Relaxed crystal structures

LiMgNiSn (F-43m), relaxed in r2SCAN:
{"group": "F-43m", "cell": {"a": 6.262}, "sites": [["Li", "4a", 0, 0, 0], ["Mg", "4c", 0.25, 0.25, 0.25], ["Ni", "4b", 0.5, 0.5, 0.5], ["Sn", "4d", 0.75, 0.75, 0.75]]}

LiNiCuAl (F-43m), relaxed in r2SCAN:
{"group": "F-43m", "cell": {"a": 5.729}, "sites": [["Cu", "4a", 0, 0, 0], ["Li", "4c", 0.25, 0.25, 0.25], ["Ni", "4b", 0.5, 0.5, 0.5], ["Al", "4d", 0.75, 0.75, 0.75]]}

LiNiCuGa (F-43m), relaxed in r2SCAN:
{"group": "F-43m", "cell": {"a": 5.722}, "sites": [["Cu", "4a", 0, 0, 0], ["Li", "4c", 0.25, 0.25, 0.25], ["Ni", "4b", 0.5, 0.5, 0.5], ["Ga", "4d", 0.75, 0.75, 0.75]]}

LiCoNiSi (F-43m), relaxed in r2SCAN:
{"group": "F-43m", "cell": {"a": 5.467}, "sites": [["Co", "4a", 0, 0, 0], ["Li", "4c", 0.25, 0.25, 0.25], ["Ni", "4b", 0.5, 0.5, 0.5], ["Si", "4d", 0.75, 0.75, 0.75]]}

LiCoNiSi (F-43m), no spin, relaxed in r2SCAN:
{"group": "F-43m", "cell": {"a": 5.439}, "sites": [["Co", "4a", 0, 0, 0], ["Li", "4c", 0.25, 0.25, 0.25], ["Ni", "4b", 0.5, 0.5, 0.5], ["Si", "4d", 0.75, 0.75, 0.75]]}

LiNiZnSi (F-43m), relaxed in r2SCAN:
{"group": "F-43m", "cell": {"a": 5.703}, "sites": [["Li", "4a", 0, 0, 0], ["Zn", "4c", 0.25, 0.25, 0.25], ["Ni", "4b", 0.5, 0.5, 0.5], ["Si", "4d", 0.75, 0.75, 0.75]]}

LiNiPdSi (F-43m), relaxed in r2SCAN:
{"group": "F-43m", "cell": {"a": 5.714}, "sites": [["Pd", "4a", 0, 0, 0], ["Li", "4c", 0.25, 0.25, 0.25], ["Ni", "4b", 0.5, 0.5, 0.5], ["Si", "4d", 0.75, 0.75, 0.75]]}
